Relaxed structures from a DFT study of a vacancy of Si next to interstitial H in SiC (P63mc); 4H polytype, on the Si site with 4 C at 1.88 to 1.89 Å

They can include metastable forms, forms that only their symmetry keeps from distorting, and reference structures, such as a clean host or a free molecule. Many lattices were held, and may come from another functional. Learned potentials proposed many of the starting structures, and made any amorphous part.

A supercell with the defect (80 C, 1 H and 79 Si atoms, charge -3), relaxed in r2SCAN:
160
Lattice="-6.1558 10.6622 0 7.6948 -2.6655 -10.0772 -12.3116 -5.3311 0" pbc="T T T"
C -6.154 -5.325 -8.186
C -3.079 -5.333 -8.191
C -7.691 -2.661 -8.187
C -4.616 -2.663 -8.188
C -1.539 -2.666 -8.189
C 1.539 -2.663 -8.192
C 4.619 -2.665 -8.19
C -6.152 0 -8.186
C -3.071 -0.002 -8.185
C 0.002 0 -8.19
C 3.081 0.004 -8.189
C -10.771 2.664 -8.193
C -7.695 2.663 -8.19
C -4.618 2.664 -8.186
C -1.54 2.666 -8.191
C 1.537 2.668 -8.19
C -6.159 5.335 -8.187
C -3.085 5.329 -8.187
C -0.003 5.33 -8.192
C -9.232 -0.008 -8.017
Si -4.618 -6.236 -7.566
Si -3.082 -3.559 -7.562
Si 0.001 -3.555 -7.557
Si -6.163 -3.548 -7.557
Si -7.732 -0.859 -7.568
Si -4.627 -0.881 -7.561
Si -1.537 -0.888 -7.556
Si 1.543 -0.886 -7.558
Si 4.62 -0.888 -7.56
Si -9.234 1.726 -7.582
Si -6.17 1.769 -7.565
Si -3.079 1.778 -7.56
Si 0.007 1.786 -7.562
Si 3.079 1.794 -7.563
Si -7.7 4.426 -7.567
Si -4.621 4.439 -7.56
Si -1.529 4.45 -7.566
Si 1.576 4.471 -7.571
Si -3.075 7.108 -7.561
Si 0.015 7.1 -7.568
C -7.696 -6.221 -5.666
C -6.155 -3.557 -5.658
C -3.081 -3.556 -5.669
C -9.234 -3.547 -5.666
C -4.609 -0.89 -5.659
C -1.536 -0.892 -5.663
C 1.54 -0.888 -5.669
C -12.308 1.773 -5.667
C -6.158 1.775 -5.658
C -3.079 1.775 -5.661
C -0.004 1.775 -5.669
C -10.777 4.444 -5.663
C -7.697 4.446 -5.666
C -4.621 4.441 -5.664
C -1.545 4.441 -5.667
C -6.154 7.109 -5.667
C -3.08 7.108 -5.669
C -10.801 -0.904 -5.645
C -7.666 -0.903 -5.641
C -9.234 1.804 -5.648
Si -9.234 -0.001 -5.088
Si -9.235 -5.324 -5.036
Si -6.158 -5.334 -5.034
Si -7.691 -2.661 -5.03
Si -4.617 -2.667 -5.036
Si -1.539 -2.671 -5.036
Si -6.155 -0.007 -5.033
Si -3.072 -0.004 -5.033
Si 0.005 0.002 -5.034
Si -13.845 2.658 -5.038
Si -10.767 2.665 -5.036
Si -7.703 2.667 -5.038
Si -4.621 2.663 -5.038
Si -1.537 2.667 -5.038
Si 1.533 2.671 -5.033
Si -9.237 5.329 -5.041
Si -6.16 5.331 -5.041
Si -3.077 5.332 -5.041
Si 0 5.325 -5.035
Si -4.614 8 -5.02
C -9.24 -5.327 -3.167
C -9.232 -0.001 -3.164
C 0.007 0.004 -3.167
C -13.848 2.655 -3.168
C -1.537 2.664 -3.15
C -9.237 5.327 -3.151
C -6.157 5.327 -3.161
C -3.077 5.328 -3.161
C -7.699 7.984 -3.168
C -4.617 8 -3.15
C -10.773 -2.67 -3.144
C -7.696 -2.673 -3.141
C -4.618 -2.668 -3.148
C -12.315 0.001 -3.144
C -6.148 0.002 -3.141
C -3.07 -0.004 -3.144
C -10.777 2.666 -3.144
C -7.69 2.666 -3.145
C -4.612 2.664 -3.148
C -12.319 5.325 -3.144
Si -10.771 -4.455 -2.514
Si -7.709 -4.454 -2.5
Si -12.308 -1.777 -2.517
Si -9.235 -1.777 -2.523
Si -6.159 -1.78 -2.515
Si -3.066 -1.787 -2.503
Si -13.854 0.895 -2.517
Si -10.769 0.886 -2.524
Si -7.697 0.885 -2.525
Si -4.608 0.887 -2.512
Si -1.522 0.88 -2.502
Si -12.324 3.544 -2.501
Si -15.38 3.558 -2.468
Si -9.234 3.55 -2.518
Si -6.153 3.556 -2.516
Si -3.072 3.559 -2.516
Si -10.779 6.214 -2.515
Si -7.691 6.223 -2.519
Si -4.616 6.231 -2.522
Si -6.164 8.889 -2.467
C -15.225 3.638 -0.697
C -4.618 6.141 -0.657
C -6.316 8.967 -0.698
C -10.772 -4.446 -0.626
C -12.309 -1.772 -0.621
C -9.239 -1.774 -0.623
C -6.166 -1.766 -0.621
C -13.845 0.893 -0.624
C -10.765 0.888 -0.624
C -7.695 0.887 -0.625
C -4.612 0.895 -0.619
C -1.541 0.921 -0.614
C -12.273 3.543 -0.611
C -6.154 3.549 -0.622
C -9.218 3.554 -0.622
C -3.073 3.564 -0.623
C -13.845 6.249 -0.611
C -10.777 6.218 -0.621
C -7.699 6.22 -0.628
C -9.273 8.875 -0.614
H -4.625 7.179 -0.284
Si -10.775 -2.683 -0.007
Si -7.698 -2.66 -0.001
Si -15.39 0.017 0.001
Si -12.316 0.007 -0.004
Si -9.235 -0.003 -0.002
Si -6.151 0.005 -0.004
Si -3.065 -0.004 -0.006
Si -13.883 2.697 -0.016
Si -10.758 2.668 0
Si -7.686 2.665 -0.003
Si -4.609 2.675 -0.001
Si -1.542 2.673 -0.001
Si -15.392 5.275 -0.02
Si -12.323 5.324 -0.005
Si -9.229 5.338 -0.005
Si -6.155 5.34 -0.001
Si -10.787 7.998 0
Si -7.66 8.028 -0.02
Si -6.152 10.606 -0.022
